Relaxed structures from a DFT study of an adlayer of tmeda on Si-terminated NiSi2(111)

They can include metastable forms and reference structures, such as a clean host or a free molecule. Learned potentials proposed many of the starting structures, and made any amorphous part.

A slab (C18H48N6Ni36Si72), relaxed in rev-vdW-DF2 with the first 54 atoms held:
180
Lattice="11.5344 0 0 -5.7672 9.9891 0 0 0 30" pbc="T T F"
Si 0 2.22 6
Si 3.845 2.22 6
Si 7.69 2.22 6
Si -1.922 5.55 6
Si 1.922 5.55 6
Si 5.767 5.55 6
Si -3.845 8.879 6
Si 0 8.879 6
Si 3.845 8.879 6
Ni 1.922 1.11 6.785
Ni 5.767 1.11 6.785
Ni 9.612 1.11 6.785
Ni 0 4.44 6.785
Ni 3.845 4.44 6.785
Ni 7.69 4.44 6.785
Ni -1.922 7.769 6.785
Ni 1.922 7.769 6.785
Ni 5.767 7.769 6.785
Si 0 0 7.57
Si 3.845 0 7.57
Si 7.69 0 7.57
Si -1.922 3.33 7.57
Si 1.922 3.33 7.57
Si 5.767 3.33 7.57
Si -3.845 6.659 7.57
Si 0 6.659 7.57
Si 3.845 6.659 7.57
Si 1.922 1.11 9.139
Si 5.767 1.11 9.139
Si 9.612 1.11 9.139
Si 0 4.44 9.139
Si 3.845 4.44 9.139
Si 7.69 4.44 9.139
Si -1.922 7.769 9.139
Si 1.922 7.769 9.139
Si 5.767 7.769 9.139
Ni 0 0 9.924
Ni 3.845 0 9.924
Ni 7.69 0 9.924
Ni -1.922 3.33 9.924
Ni 1.922 3.33 9.924
Ni 5.767 3.33 9.924
Ni -3.845 6.659 9.924
Ni 0 6.659 9.924
Ni 3.845 6.659 9.924
Si 0 2.22 10.709
Si 3.845 2.22 10.709
Si 7.69 2.22 10.709
Si -1.922 5.55 10.709
Si 1.922 5.55 10.709
Si 5.767 5.55 10.709
Si -3.845 8.879 10.709
Si 0 8.879 10.709
Si 3.845 8.879 10.709
Si -1.889 3.31 12.272
Si 1.956 3.31 12.272
Si 5.798 3.311 12.278
Si -3.81 6.641 12.272
Si 0.032 6.643 12.278
Si 3.878 6.64 12.271
Si -5.734 9.97 12.278
Si -1.889 9.97 12.272
Si 1.955 9.971 12.272
Ni 0.036 2.203 13.06
Ni 3.875 2.196 13.062
Ni 7.726 2.199 13.059
Ni -1.889 5.528 13.06
Ni 1.96 5.527 13.057
Ni 5.803 5.533 13.058
Ni -3.805 8.857 13.062
Ni 0.036 8.865 13.062
Ni 3.877 8.857 13.058
Si 5.804 1.094 13.85
Si 9.653 1.087 13.844
Si 0.038 4.421 13.845
Si 3.886 4.416 13.842
Si 7.725 4.417 13.844
Si 1.957 7.746 13.842
Si 5.806 7.752 13.843
Si 1.957 1.084 13.85
Si -1.879 7.746 13.85
Si 0.053 2.213 15.443
Si 3.875 2.168 15.448
Si 7.768 2.179 15.443
Si -1.886 5.503 15.443
Si 2.002 5.508 15.44
Si 5.819 5.543 15.439
Si -3.758 8.835 15.448
Si 3.881 8.832 15.439
Si 0.051 8.88 15.447
Ni 3.917 4.399 16.148
Ni 1.964 7.728 16.148
Ni 5.823 7.755 16.148
Ni 1.958 1.06 16.16
Ni 5.819 1.105 16.159
Ni 9.687 1.069 16.15
Ni 0.055 4.428 16.152
Ni 7.729 4.396 16.15
Ni -1.84 7.728 16.16
Si -1.868 3.299 16.909
Si 1.976 3.296 16.865
Si 5.817 3.309 16.899
Si -3.787 6.628 16.865
Si 0.067 6.627 16.901
Si 3.9 6.628 16.905
Si -5.719 9.948 16.9
Si -1.867 9.958 16.936
Si 1.976 9.959 16.863
H -0.396 2.003 18.84
H 7.793 2.644 18.841
H -1.486 5.234 18.851
H 5.337 5.382 19.019
H 2.103 6.021 19.023
H 4.271 8.484 19.019
H 4.294 1.883 19.112
N 5.826 3.335 19.054
H 3.737 3.578 19.133
N 0.082 6.609 19.057
H 6.638 8.027 19.137
H 1.327 8.305 19.131
H -0.422 8.659 19.113
H -3.722 9.37 19.116
N 5.783 9.948 19.054
H 9.452 0.174 19.196
H 6.594 1.393 19.184
H 1.293 1.612 19.178
H 0.936 4.681 19.204
H 7.08 5.031 19.198
H -1.987 6.897 19.178
C 0.26 1.369 19.469
C 6.914 2.406 19.471
C 4.497 2.886 19.524
C 6.071 4.72 19.506
C 1.165 5.711 19.511
C -1.263 6.123 19.474
C 0.349 7.988 19.525
C -4.688 9.034 19.527
C 4.466 9.454 19.506
H 4.482 2.868 20.624
H 5.958 4.791 20.602
H 1.283 5.776 20.606
H 0.342 8.011 20.625
H -4.667 9.033 20.627
H 4.461 9.322 20.601
H 5.532 0.515 20.915
H 2.597 1.153 20.9
C -0.037 1.738 20.917
C 7.383 2.478 20.919
C -1.436 5.692 20.926
H -2.234 8.269 20.889
H 8.273 1.801 20.983
H 0.085 2.849 20.978
H -2.461 5.246 20.989
H 10.437 1.538 21.141
H 7.759 3.49 21.138
H -0.736 4.872 21.156
C 6.014 0.735 21.877
N 0.765 1.081 21.947
C 2.167 1.461 21.863
N -1.265 6.722 21.948
C -2.29 7.75 21.855
H 6.885 0.047 21.992
N 6.407 2.134 21.95
H 2.312 2.562 21.969
H -3.318 7.331 21.963
H 5.294 0.511 22.678
H 2.733 0.963 22.663
H -2.139 8.495 22.651
H 10.718 1.042 23.329
C 0.229 1.377 23.266
C 6.933 2.454 23.268
H 7.182 3.524 23.323
H -0.448 5.378 23.342
C -1.258 6.119 23.272
H 7.855 1.872 23.511
H 0.256 2.468 23.502
H -2.219 5.604 23.511
H 0.812 0.849 24.034
H 6.179 2.231 24.036
H -1.088 6.893 24.034

A slab (C18H48N6Ni36Si72), relaxed in rev-vdW-DF2 with the first 54 atoms held:
180
Lattice="11.5344 0 0 -5.7672 9.9891 0 0 0 30" pbc="T T F"
Si 0 2.22 6
Si 3.845 2.22 6
Si 7.69 2.22 6
Si -1.922 5.55 6
Si 1.922 5.55 6
Si 5.767 5.55 6
Si -3.845 8.879 6
Si 0 8.879 6
Si 3.845 8.879 6
Ni 1.922 1.11 6.785
Ni 5.767 1.11 6.785
Ni 9.612 1.11 6.785
Ni 0 4.44 6.785
Ni 3.845 4.44 6.785
Ni 7.69 4.44 6.785
Ni -1.922 7.769 6.785
Ni 1.922 7.769 6.785
Ni 5.767 7.769 6.785
Si 0 0 7.57
Si 3.845 0 7.57
Si 7.69 0 7.57
Si -1.922 3.33 7.57
Si 1.922 3.33 7.57
Si 5.767 3.33 7.57
Si -3.845 6.659 7.57
Si 0 6.659 7.57
Si 3.845 6.659 7.57
Si 1.922 1.11 9.139
Si 5.767 1.11 9.139
Si 9.612 1.11 9.139
Si 0 4.44 9.139
Si 3.845 4.44 9.139
Si 7.69 4.44 9.139
Si -1.922 7.769 9.139
Si 1.922 7.769 9.139
Si 5.767 7.769 9.139
Ni 0 0 9.924
Ni 3.845 0 9.924
Ni 7.69 0 9.924
Ni -1.922 3.33 9.924
Ni 1.922 3.33 9.924
Ni 5.767 3.33 9.924
Ni -3.845 6.659 9.924
Ni 0 6.659 9.924
Ni 3.845 6.659 9.924
Si 0 2.22 10.709
Si 3.845 2.22 10.709
Si 7.69 2.22 10.709
Si -1.922 5.55 10.709
Si 1.922 5.55 10.709
Si 5.767 5.55 10.709
Si -3.845 8.879 10.709
Si 0 8.879 10.709
Si 3.845 8.879 10.709
Si -1.889 3.311 12.278
Si 1.957 3.309 12.272
Si 5.802 3.311 12.272
Si -3.811 6.64 12.272
Si 0.034 6.639 12.272
Si 3.878 6.64 12.278
Si -5.734 9.969 12.272
Si -1.892 9.97 12.278
Si 1.955 9.97 12.272
Ni 0.039 2.196 13.06
Ni 3.882 2.203 13.059
Ni 7.722 2.198 13.06
Ni -1.886 5.533 13.06
Ni 1.956 5.524 13.059
Ni 5.808 5.528 13.062
Ni -3.815 8.855 13.063
Ni 0.037 8.857 13.058
Ni 3.88 8.862 13.059
Si 1.966 1.085 13.848
Si 5.803 1.085 13.845
Si 9.651 1.091 13.844
Si 0.035 4.415 13.844
Si 3.885 4.421 13.844
Si 7.733 4.416 13.849
Si 1.962 7.743 13.841
Si -1.886 7.751 13.846
Si 5.8 7.745 13.851
Si 0.083 2.172 15.445
Si 3.905 2.213 15.441
Si 7.725 2.175 15.442
Si -1.866 5.544 15.441
Si 1.958 5.501 15.441
Si 5.851 5.503 15.447
Si -3.818 8.833 15.448
Si 0.075 8.831 15.441
Si 3.899 8.873 15.44
Ni 1.991 7.722 16.146
Ni 2.002 1.065 16.157
Ni 5.809 1.064 16.152
Ni 9.67 1.099 16.15
Ni 0.042 4.396 16.151
Ni 3.908 4.426 16.15
Ni 7.771 4.395 16.16
Ni 5.798 7.726 16.162
Ni -1.872 7.758 16.153
Si -1.856 3.299 16.904
Si 1.988 3.299 16.884
Si 5.83 3.294 16.892
Si -3.794 6.63 16.895
Si 0.044 6.623 16.886
Si 3.888 6.625 16.901
Si 1.979 9.949 16.878
Si -5.719 9.963 16.897
Si -1.859 9.957 16.902
H 7.699 2.643 18.832
H -3.899 9.52 18.806
H 5.869 6.059 18.853
H 4.695 1.912 19.049
H 3.208 8.609 19.043
H -0.361 1.784 19.105
N -1.852 3.281 19.068
H 0.243 3.462 19.127
H 2.434 5.048 19.092
H -1.3 5.31 19.061
N 3.857 6.61 19.055
H 1.755 6.697 19.091
H -0.565 8.288 19.145
H 0.24 9.878 19.102
N -1.864 9.953 19.061
H 8.861 1.36 19.181
H 2.916 1.83 19.195
H 4.764 4.727 19.2
H 8.481 5.013 19.232
H -2.892 8.135 19.236
H 4.975 8.398 19.215
C 3.86 1.366 19.519
C 8.566 2.379 19.47
C -0.532 2.788 19.524
C -2.056 4.665 19.539
C 5.007 5.763 19.481
C 2.555 6.064 19.502
C 3.995 8.003 19.522
C -3.078 9.193 19.474
C -0.608 9.319 19.528
H 3.962 1.407 20.616
H -0.502 2.764 20.625
H -1.946 4.714 20.636
H 2.514 6.05 20.602
H 3.877 8.046 20.617
H -0.568 9.332 20.628
H 9.934 0.502 20.908
C 8.081 2.457 20.913
H 3.709 3.842 20.919
C 5.46 5.883 20.931
C -3.576 9.394 20.9
H 7.18 1.793 20.971
H 6.394 5.271 21.013
H -1.968 7.252 21.02
H -4.54 8.83 20.974
H 1.928 0.465 21.053
H 7.719 3.475 21.126
H 5.768 6.921 21.136
C 9.456 0.713 21.874
N 9.05 2.108 21.95
C 4.151 4.088 21.894
H 8.593 0.016 21.992
H 5.037 3.428 22.046
N 4.494 5.5 21.958
C -2.393 7.575 21.98
N -2.658 9.007 21.969
H -3.314 6.975 22.168
H 10.186 0.497 22.669
H 3.409 3.853 22.672
H -1.664 7.341 22.769
H 2.473 0.553 23.252
C 8.515 2.422 23.265
H 8.269 3.493 23.323
C 4.991 5.855 23.277
H 5.187 6.937 23.325
C -3.16 9.45 23.258
H 7.59 1.844 23.499
H 5.938 5.323 23.535
H -4.14 8.983 23.519
H 9.264 2.195 24.037
H 4.24 5.603 24.04
H -2.44 9.192 24.049

A slab (C18H48N6Ni36Si72), relaxed in rev-vdW-DF2 with the first 54 atoms held:
180
Lattice="11.5344 0 0 -5.7672 9.9891 0 0 0 30" pbc="T T F"
Si 0 2.22 6
Si 3.845 2.22 6
Si 7.69 2.22 6
Si -1.922 5.55 6
Si 1.922 5.55 6
Si 5.767 5.55 6
Si -3.845 8.879 6
Si 0 8.879 6
Si 3.845 8.879 6
Ni 1.922 1.11 6.785
Ni 5.767 1.11 6.785
Ni 9.612 1.11 6.785
Ni 0 4.44 6.785
Ni 3.845 4.44 6.785
Ni 7.69 4.44 6.785
Ni -1.922 7.769 6.785
Ni 1.922 7.769 6.785
Ni 5.767 7.769 6.785
Si 0 0 7.57
Si 3.845 0 7.57
Si 7.69 0 7.57
Si -1.922 3.33 7.57
Si 1.922 3.33 7.57
Si 5.767 3.33 7.57
Si -3.845 6.659 7.57
Si 0 6.659 7.57
Si 3.845 6.659 7.57
Si 1.922 1.11 9.139
Si 5.767 1.11 9.139
Si 9.612 1.11 9.139
Si 0 4.44 9.139
Si 3.845 4.44 9.139
Si 7.69 4.44 9.139
Si -1.922 7.769 9.139
Si 1.922 7.769 9.139
Si 5.767 7.769 9.139
Ni 0 0 9.924
Ni 3.845 0 9.924
Ni 7.69 0 9.924
Ni -1.922 3.33 9.924
Ni 1.922 3.33 9.924
Ni 5.767 3.33 9.924
Ni -3.845 6.659 9.924
Ni 0 6.659 9.924
Ni 3.845 6.659 9.924
Si 0 2.22 10.709
Si 3.845 2.22 10.709
Si 7.69 2.22 10.709
Si -1.922 5.55 10.709
Si 1.922 5.55 10.709
Si 5.767 5.55 10.709
Si -3.845 8.879 10.709
Si 0 8.879 10.709
Si 3.845 8.879 10.709
Si -1.889 3.31 12.272
Si 1.956 3.31 12.272
Si 5.799 3.312 12.278
Si -3.811 6.64 12.272
Si 0.03 6.639 12.278
Si 3.879 6.641 12.272
Si -5.733 9.969 12.278
Si -1.889 9.967 12.272
Si 1.956 9.969 12.273
Ni 0.037 2.202 13.059
Ni 3.877 2.195 13.059
Ni 7.727 2.199 13.059
Ni -1.893 5.525 13.063
Ni 1.96 5.527 13.057
Ni 5.803 5.535 13.062
Ni -3.805 8.854 13.063
Ni 0.036 8.86 13.059
Ni 3.879 8.857 13.061
Si 1.957 1.083 13.847
Si 5.805 1.09 13.842
Si 9.654 1.087 13.844
Si 0.037 4.421 13.843
Si 3.886 4.415 13.841
Si 1.959 7.745 13.842
Si 7.722 4.416 13.852
Si -1.88 7.743 13.852
Si 5.806 7.752 13.853
Si 0.055 2.211 15.439
Si 3.88 2.169 15.442
Si 7.769 2.177 15.442
Si -1.895 5.5 15.448
Si 2 5.505 15.438
Si 5.82 5.549 15.446
Si 3.883 8.834 15.444
Si 0.055 8.87 15.441
Si -3.759 8.831 15.45
Ni 5.824 1.095 16.146
Ni 0.052 4.425 16.148
Ni 3.915 4.396 16.145
Ni 1.966 7.724 16.148
Ni 1.966 1.062 16.155
Ni 9.689 1.07 16.152
Ni 7.719 4.395 16.163
Ni -1.841 7.721 16.163
Ni 5.824 7.763 16.164
Si -1.872 3.299 16.9
Si 1.972 3.293 16.864
Si 5.809 3.292 16.9
Si -3.793 6.63 16.896
Si 0.069 6.622 16.901
Si 3.899 6.623 16.899
Si -5.707 9.967 16.909
Si -1.858 9.952 16.908
Si 1.979 9.957 16.868
H -1.413 5.158 18.842
H 7.754 2.604 18.857
H 3.751 9.655 18.886
N 5.774 3.267 19.049
H 5.232 5.298 19.03
H 2.141 6.112 19.018
N 0.036 0.004 19.085
H 4.267 1.784 19.081
H 0.829 1.951 19.058
H 3.679 3.468 19.086
N 0.094 6.599 19.056
H 4.718 8.202 19.14
H 1.249 8.357 19.112
H -0.515 8.621 19.122
H 6.574 1.338 19.217
H -0.95 1.87 19.212
H 1.042 4.715 19.204
H 6.983 4.994 19.221
H -1.986 6.791 19.193
H -4.438 8.325 19.156
H -3.629 9.914 19.157
C -0.004 1.409 19.535
C 6.875 2.362 19.486
C 4.443 2.79 19.495
C 5.981 4.651 19.517
C 1.219 5.756 19.509
C -1.226 6.048 19.475
C 0.296 7.99 19.522
C 4.584 9.239 19.486
C -4.486 9.35 19.558
H 0.1 1.467 20.633
H 4.402 2.775 20.595
H 5.856 4.699 20.611
H 1.336 5.829 20.604
H 0.305 8.013 20.622
H 5.644 7.067 20.74
H -4.469 9.335 20.658
C 7.329 2.475 20.937
C -1.369 5.592 20.922
H -2.239 8.143 20.903
C 4.15 9.308 20.946
H 5.481 0.518 20.958
H 8.225 1.812 21.032
H -2.38 5.117 20.991
H 3.135 8.835 20.983
H 7.694 3.497 21.129
H -0.642 4.79 21.135
H 9.771 0.369 21.244
H 4.191 6.731 21.731
C 5.174 7.261 21.712
C 5.924 0.768 21.931
C -2.268 7.624 21.87
N 5.035 8.691 21.933
N 6.338 2.163 21.965
N -1.217 6.62 21.95
H -3.283 7.179 21.99
H 6.771 0.067 22.116
H 5.814 6.827 22.495
H 5.16 0.593 22.704
H -2.126 8.374 22.663
C 6.844 2.522 23.28
H 7.095 3.593 23.305
H -0.36 5.29 23.333
C -1.186 6.013 23.271
C 4.55 8.964 23.276
H 10.262 0.062 23.441
H -2.134 5.476 23.517
H 3.534 8.538 23.457
H 7.76 1.948 23.558
H 6.076 2.326 24.042
H -1.028 6.788 24.035
H 5.238 8.534 24.017

A slab (C18H48N6Ni36Si72), relaxed in rev-vdW-DF2 with the first 54 atoms held:
180
Lattice="11.5344 0 0 -5.7672 9.9891 0 0 0 30" pbc="T T F"
Si 0 2.22 6
Si 3.845 2.22 6
Si 7.69 2.22 6
Si -1.922 5.55 6
Si 1.922 5.55 6
Si 5.767 5.55 6
Si -3.845 8.879 6
Si 0 8.879 6
Si 3.845 8.879 6
Ni 1.922 1.11 6.785
Ni 5.767 1.11 6.785
Ni 9.612 1.11 6.785
Ni 0 4.44 6.785
Ni 3.845 4.44 6.785
Ni 7.69 4.44 6.785
Ni -1.922 7.769 6.785
Ni 1.922 7.769 6.785
Ni 5.767 7.769 6.785
Si 0 0 7.57
Si 3.845 0 7.57
Si 7.69 0 7.57
Si -1.922 3.33 7.57
Si 1.922 3.33 7.57
Si 5.767 3.33 7.57
Si -3.845 6.659 7.57
Si 0 6.659 7.57
Si 3.845 6.659 7.57
Si 1.922 1.11 9.139
Si 5.767 1.11 9.139
Si 9.612 1.11 9.139
Si 0 4.44 9.139
Si 3.845 4.44 9.139
Si 7.69 4.44 9.139
Si -1.922 7.769 9.139
Si 1.922 7.769 9.139
Si 5.767 7.769 9.139
Ni 0 0 9.924
Ni 3.845 0 9.924
Ni 7.69 0 9.924
Ni -1.922 3.33 9.924
Ni 1.922 3.33 9.924
Ni 5.767 3.33 9.924
Ni -3.845 6.659 9.924
Ni 0 6.659 9.924
Ni 3.845 6.659 9.924
Si 0 2.22 10.709
Si 3.845 2.22 10.709
Si 7.69 2.22 10.709
Si -1.922 5.55 10.709
Si 1.922 5.55 10.709
Si 5.767 5.55 10.709
Si -3.845 8.879 10.709
Si 0 8.879 10.709
Si 3.845 8.879 10.709
Si -1.888 3.311 12.272
Si 1.956 3.311 12.277
Si 5.802 3.31 12.272
Si -3.813 6.641 12.278
Si 0.034 6.64 12.272
Si 3.881 6.639 12.271
Si -5.732 9.969 12.272
Si -1.888 9.97 12.272
Si 1.956 9.97 12.279
Ni 0.034 2.196 13.059
Ni 3.884 2.198 13.059
Ni 7.727 2.203 13.06
Ni -1.885 5.529 13.059
Ni 1.96 5.533 13.058
Ni 5.8 5.525 13.062
Ni -3.809 8.863 13.062
Ni 0.033 8.856 13.06
Ni 3.886 8.855 13.06
Si 1.963 1.092 13.846
Si 5.81 1.086 13.845
Si 9.649 1.084 13.844
Si 0.041 4.416 13.84
Si 3.88 4.416 13.847
Si 7.729 4.421 13.848
Si -1.888 7.746 13.848
Si 1.962 7.751 13.843
Si 5.812 7.743 13.852
Si 0.034 2.175 15.441
Si 3.927 2.17 15.444
Si 7.753 2.213 15.444
Si -1.848 5.502 15.442
Si 1.984 5.543 15.439
Si 5.799 5.504 15.446
Si 0.031 8.838 15.443
Si 3.929 8.825 15.445
Si -3.783 8.874 15.446
Ni 9.655 1.064 16.149
Ni 0.072 4.395 16.143
Ni 1.984 7.756 16.149
Ni 1.985 1.099 16.153
Ni 5.846 1.065 16.152
Ni 3.881 4.397 16.155
Ni 7.75 4.427 16.157
Ni -1.885 7.731 16.157
Ni 5.846 7.718 16.164
Si -1.864 3.294 16.912
Si 1.975 3.3 16.895
Si 5.823 3.3 16.87
Si -3.783 6.625 16.911
Si 0.056 6.63 16.853
Si 3.897 6.625 16.919
Si -5.704 9.95 16.867
Si -1.861 9.965 16.926
Si 1.982 9.952 16.896
H 8.032 2.045 18.792
H 0.011 2.503 18.802
N 1.926 3.318 19.046
H 2.261 5.394 18.979
H 5.738 6.143 19.021
H 3.599 8.601 19.009
N 1.999 9.969 19.044
H 3.544 1.964 19.128
H 3.995 3.69 19.148
H 6.831 4.757 19.147
H -2.368 5.021 19.141
N -3.756 6.612 19.094
H -1.654 6.659 19.078
H 1.26 8.001 19.128
H -3.076 8.602 19.086
H 0.005 9.269 19.122
H 9.845 0.325 19.158
H 1.277 1.334 19.195
H 6.387 1.548 19.203
H 0.553 4.916 19.173
H -4.853 8.41 19.249
C 7.444 1.377 19.452
C 0.888 2.33 19.454
C 3.276 2.954 19.535
C 1.582 4.687 19.481
C 6.637 5.767 19.543
C -2.459 6.051 19.519
C 0.993 8.992 19.525
C 3.348 9.562 19.487
C -3.877 8.009 19.556
H 4.002 6.434 20.166
H 3.281 2.939 20.636
H 1.693 4.78 20.575
H -2.362 6.064 20.619
H 0.978 8.984 20.625
H 3.373 9.446 20.583
H -3.791 8.057 20.654
C 7.778 1.78 20.884
C 0.382 2.4 20.891
H 2.353 0.561 20.955
H 5.21 0.99 20.986
H -0.458 1.663 20.953
H 7.567 2.877 20.953
H 8.861 1.673 21.053
H -0.066 3.389 21.079
C 6.402 5.71 21.054
H 5.968 4.71 21.298
C 4.144 6.505 21.255
H 7.363 5.756 21.591
N 5.539 6.773 21.573
H 3.509 7.323 21.628
H 3.792 5.551 21.716
C 1.841 0.766 21.905
N 7.091 1.048 21.945
C 5.656 1.289 21.944
N 1.363 2.142 21.944
H 1.01 0.029 22.014
H 5.405 2.361 22.12
H 2.559 0.603 22.721
H 5.183 0.692 22.739
C 5.712 6.934 23.008
H 8.742 1.126 23.242
C 7.669 1.371 23.24
C 0.798 2.451 23.248
H 6.758 7.189 23.236
H 0.479 3.504 23.277
H 5.07 7.751 23.369
H -0.086 1.815 23.492
H 7.561 2.451 23.499
H 5.446 6.013 23.58
H 7.176 0.782 24.027
H 1.556 2.296 24.029
